Relaxed structures from a DFT study of Al on Si's site next to C on Si's site in SiO2 (P3221)

They can include metastable forms, forms that only their symmetry keeps from distorting, and reference structures, such as a clean host or a free molecule. Many lattices were held, and may come from another functional. Learned potentials proposed many of the starting structures, and made any amorphous part.

A supercell with the defect (1 Al, 1 C, 48 O and 22 Si atoms, charge -1), relaxed in r2SCAN:
72
Lattice="0 -8.5203 -5.416 0 8.5203 -5.416 9.8384 0 -5.416" pbc="T T T"
O 8.082 0.661 -13.757
O 6.227 -1.147 -13.259
O 8.702 3.168 -13.27
Si 9.763 -4.215 -12.646
Si 7.155 -0.01 -12.611
Si 9.701 4.273 -12.635
O 8.734 -3.159 -11.986
O 6.21 1.111 -11.941
O 8.862 5.403 -11.851
O 3.287 -0.597 -11.507
O 8.108 -0.647 -11.471
O 5.585 3.61 -11.457
Si 3.796 -1.966 -10.825
Si 8.67 -2.021 -10.834
Si 6.122 2.246 -10.791
Si 8.738 6.561 -10.725
O 7.643 -5.991 -10.18
O 5.262 -1.76 -10.186
O 7.594 2.481 -10.159
O 2.698 2.456 -10.097
O 7.693 -2.554 -9.665
O 0.224 1.753 -9.671
O 2.795 -2.378 -9.637
O 5.14 1.718 -9.613
O 7.711 6.061 -9.583
Si 8.728 1.977 -9.122
Si 6.178 6.316 -9.085
Si 8.626 -6.492 -9
Si 6.244 -2.294 -9.012
Si 1.405 -2.055 -8.897
Si 3.688 1.941 -8.929
O 5.74 -3.685 -8.379
O 8.242 0.639 -8.358
O 5.623 4.919 -8.443
O 3.19 0.519 -8.316
O 0.904 -3.438 -8.236
O 8.967 3.158 -8.042
O 3.824 -5.429 -7.928
O 6.367 -1.151 -7.875
O 3.795 3.096 -7.804
O 1.512 -0.918 -7.746
Si 4.703 -4.245 -7.246
Si 7.29 -0.007 -7.216
C 2.37 0.082 -7.235
Si 4.747 4.279 -7.248
O 1.513 1.146 -6.867
O 3.765 -3.079 -6.746
O 1.38 -7.376 -6.56
O 6.341 1.148 -6.61
O 3.824 5.393 -6.532
O 3.102 -0.335 -6.214
O 0.84 3.554 -6.159
O 5.724 3.648 -6.117
O 0.782 -4.888 -6.039
O 8.213 -0.613 -6.037
Si 1.352 2.138 -5.585
Al 3.723 -1.846 -5.535
Si 6.211 2.263 -5.451
Si 1.268 -6.275 -5.382
O 5.314 -1.641 -4.869
O 0.267 -1.724 -4.769
O 2.734 2.429 -4.82
O 0.321 6.9 -4.614
O 0.247 1.613 -4.512
O 5.198 1.735 -4.312
O 2.744 -2.389 -4.214
Si 3.744 1.963 -3.654
Si 1.3 -2.219 -3.614
O 0.731 -3.607 -2.993
O 3.207 0.594 -2.998
O 1.299 -1.13 -2.394
Si 2.294 -0.008 -1.809

A supercell with the defect (1 Al, 1 C, 48 O and 22 Si atoms, charge -1), relaxed in HSE06:
72
Lattice="0 -8.5203 -5.416 0 8.5203 -5.416 9.8384 0 -5.416" pbc="T T T"
O 8.084 0.677 -13.749
O 6.238 -1.136 -13.269
O 8.708 3.178 -13.277
Si 9.773 -4.217 -12.646
Si 7.166 -0.01 -12.612
Si 9.708 4.272 -12.634
O 8.743 -3.175 -11.975
O 6.226 1.098 -11.924
O 8.872 5.389 -11.834
O 8.123 -0.662 -11.491
O 3.292 -0.613 -11.516
O 5.586 3.593 -11.466
Si 3.791 -1.975 -10.823
Si 8.67 -2.028 -10.837
Si 6.118 2.239 -10.787
Si 8.733 6.553 -10.723
O 7.627 -5.986 -10.166
O 5.247 -1.766 -10.172
O 2.682 2.452 -10.08
O 7.576 2.486 -10.139
O 7.681 -2.549 -9.679
O 0.208 1.757 -9.682
O 2.777 -2.379 -9.648
O 5.124 1.715 -9.622
O 7.696 6.059 -9.594
Si 8.726 1.985 -9.123
Si 6.172 6.323 -9.085
Si 8.62 -6.482 -9
Si 6.243 -2.287 -9.011
Si 1.399 -2.048 -8.896
Si 3.684 1.944 -8.925
O 5.755 -3.672 -8.363
O 5.622 4.933 -8.435
O 3.195 0.531 -8.296
O 8.252 0.654 -8.347
O 0.911 -3.424 -8.221
O 8.984 3.168 -8.056
O 3.836 -5.414 -7.946
O 6.378 -1.137 -7.889
O 1.521 -0.903 -7.762
O 3.804 3.103 -7.813
Si 4.713 -4.244 -7.247
Si 7.301 -0.005 -7.218
C 2.371 0.083 -7.239
Si 4.752 4.279 -7.249
O 1.521 1.135 -6.86
O 3.776 -3.087 -6.739
O 6.356 1.141 -6.602
O 1.39 -7.389 -6.545
O 3.831 5.38 -6.519
O 3.096 -0.347 -6.221
O 0.849 3.543 -6.175
O 0.79 -4.904 -6.052
O 5.731 3.638 -6.131
O 8.218 -0.63 -6.049
Si 1.345 2.13 -5.589
Al 3.717 -1.85 -5.537
Si 6.208 2.26 -5.453
Si 1.265 -6.283 -5.38
O 5.3 -1.638 -4.86
O 0.256 -1.726 -4.76
O 2.713 2.422 -4.807
O 0.303 6.898 -4.598
O 0.226 1.616 -4.533
O 5.181 1.736 -4.331
O 2.732 -2.396 -4.226
Si 3.74 1.97 -3.657
Si 1.298 -2.214 -3.615
O 0.73 -3.593 -2.983
O 3.218 0.608 -2.981
O 1.311 -1.12 -2.407
Si 2.304 -0.009 -1.807

A supercell with the defect (1 Al, 1 C, 48 O and 22 Si atoms, charge -1), relaxed in PBEsol:
72
Lattice="0 -8.5203 -5.416 0 8.5203 -5.416 9.8384 0 -5.416" pbc="T T T"
O 8.078 0.641 -13.775
O 8.679 3.159 -13.256
O 6.213 -1.164 -13.241
Si 9.754 -4.214 -12.644
Si 7.147 -0.011 -12.611
Si 9.692 4.272 -12.637
O 8.714 -3.149 -11.997
O 6.192 1.123 -11.958
O 8.849 5.421 -11.869
O 3.284 -0.569 -11.49
O 8.109 -0.626 -11.454
O 5.582 3.631 -11.439
Si 3.801 -1.956 -10.83
Si 8.674 -2.013 -10.83
Si 6.125 2.252 -10.791
Si 8.742 6.572 -10.724
O 7.662 -5.981 -10.201
O 5.282 -1.75 -10.205
O 7.612 2.492 -10.178
O 2.72 2.457 -10.116
O 0.242 1.744 -9.655
O 7.712 -2.559 -9.643
O 2.813 -2.389 -9.627
O 5.161 1.705 -9.596
O 7.73 6.052 -9.567
Si 8.732 1.966 -9.123
Si 6.183 6.31 -9.087
Si 8.627 -6.497 -9.003
Si 6.244 -2.301 -9.011
Si 1.412 -2.055 -8.896
Si 3.693 1.93 -8.927
O 5.624 4.897 -8.464
O 5.734 -3.708 -8.397
O 8.232 0.615 -8.376
O 0.9 -3.451 -8.254
O 3.189 0.498 -8.323
O 8.956 3.142 -8.024
O 3.806 -5.445 -7.901
O 6.341 -1.165 -7.854
O 3.78 3.086 -7.79
O 1.51 -0.929 -7.721
Si 4.739 4.283 -7.253
Si 4.693 -4.243 -7.243
Si 7.274 -0.007 -7.215
C 2.369 0.082 -7.232
O 1.513 1.157 -6.885
O 3.749 -3.064 -6.759
O 1.358 -7.362 -6.582
O 6.318 1.164 -6.63
O 3.807 5.413 -6.557
O 3.101 -0.314 -6.198
O 0.832 3.566 -6.142
O 5.717 3.673 -6.098
O 0.783 -4.866 -6.021
O 8.206 -0.588 -6.02
Si 1.358 2.14 -5.585
Al 3.728 -1.835 -5.534
Si 6.211 2.273 -5.451
Si 1.272 -6.27 -5.384
O 5.334 -1.628 -4.885
O 0.288 -1.716 -4.783
O 2.752 2.45 -4.831
O 0.338 6.92 -4.626
O 0.265 1.593 -4.5
O 5.216 1.728 -4.292
O 2.769 -2.398 -4.197
Si 3.746 1.959 -3.651
Si 1.308 -2.229 -3.614
O 0.731 -3.633 -3.013
O 3.199 0.571 -3.02
O 1.284 -1.149 -2.375
Si 2.283 -0.009 -1.81

A supercell with the defect (1 Al, 1 C, 48 O and 22 Si atoms, charge -1), relaxed in RPBE:
72
Lattice="0 -8.5203 -5.416 0 8.5203 -5.416 9.8384 0 -5.416" pbc="T T T"
O 8.085 0.62 -13.798
O 6.209 -1.173 -13.224
O 8.669 3.141 -13.243
Si 9.74 -4.213 -12.643
Si 7.151 -0.007 -12.614
Si 9.681 4.269 -12.632
O 8.698 -3.134 -12.007
O 6.19 1.14 -11.977
O 8.82 5.431 -11.892
O 3.28 -0.55 -11.478
O 8.121 -0.6 -11.444
O 5.595 3.654 -11.423
Si 3.797 -1.951 -10.833
Si 8.68 -2.001 -10.828
Si 6.138 2.261 -10.791
Si 8.738 6.578 -10.731
O 7.684 -5.973 -10.219
O 5.289 -1.747 -10.218
O 7.636 2.504 -10.19
O 2.745 2.47 -10.142
O 0.265 1.742 -9.651
O 7.724 -2.552 -9.628
O 2.819 -2.403 -9.621
O 5.181 1.695 -9.589
O 7.743 6.041 -9.558
Si 8.733 1.96 -9.112
Si 6.189 6.305 -9.083
Si 8.637 -6.505 -9.009
Si 6.241 -2.305 -9.011
Si 1.405 -2.065 -8.903
Si 3.7 1.927 -8.935
O 5.63 4.88 -8.474
O 5.732 -3.725 -8.41
O 8.22 0.591 -8.394
O 0.879 -3.477 -8.288
O 3.174 0.49 -8.341
O 8.92 3.125 -7.985
O 3.797 -5.462 -7.875
O 6.311 -1.173 -7.84
O 3.771 3.08 -7.786
O 1.485 -0.946 -7.708
Si 4.733 4.284 -7.254
Si 4.691 -4.246 -7.239
Si 7.256 -0.007 -7.217
C 2.356 0.08 -7.226
O 1.489 1.163 -6.877
O 3.739 -3.065 -6.765
O 1.346 -7.344 -6.607
O 6.3 1.179 -6.645
O 3.787 5.422 -6.575
O 3.102 -0.306 -6.192
O 0.82 3.589 -6.11
O 5.714 3.694 -6.083
O 0.789 -4.838 -6.013
O 8.195 -0.57 -6.01
Si 1.362 2.154 -5.569
Al 3.732 -1.839 -5.527
Si 6.217 2.283 -5.451
Si 1.282 -6.256 -5.393
O 5.346 -1.617 -4.884
O 0.308 -1.715 -4.793
O 2.773 2.472 -4.836
O 0.349 6.929 -4.651
O 0.291 1.594 -4.46
O 5.237 1.726 -4.276
O 2.783 -2.423 -4.183
Si 1.315 -2.244 -3.61
Si 3.754 1.955 -3.647
O 0.733 -3.656 -3.017
O 3.2 0.553 -3.038
O 1.275 -1.16 -2.365
Si 2.277 -0.007 -1.815
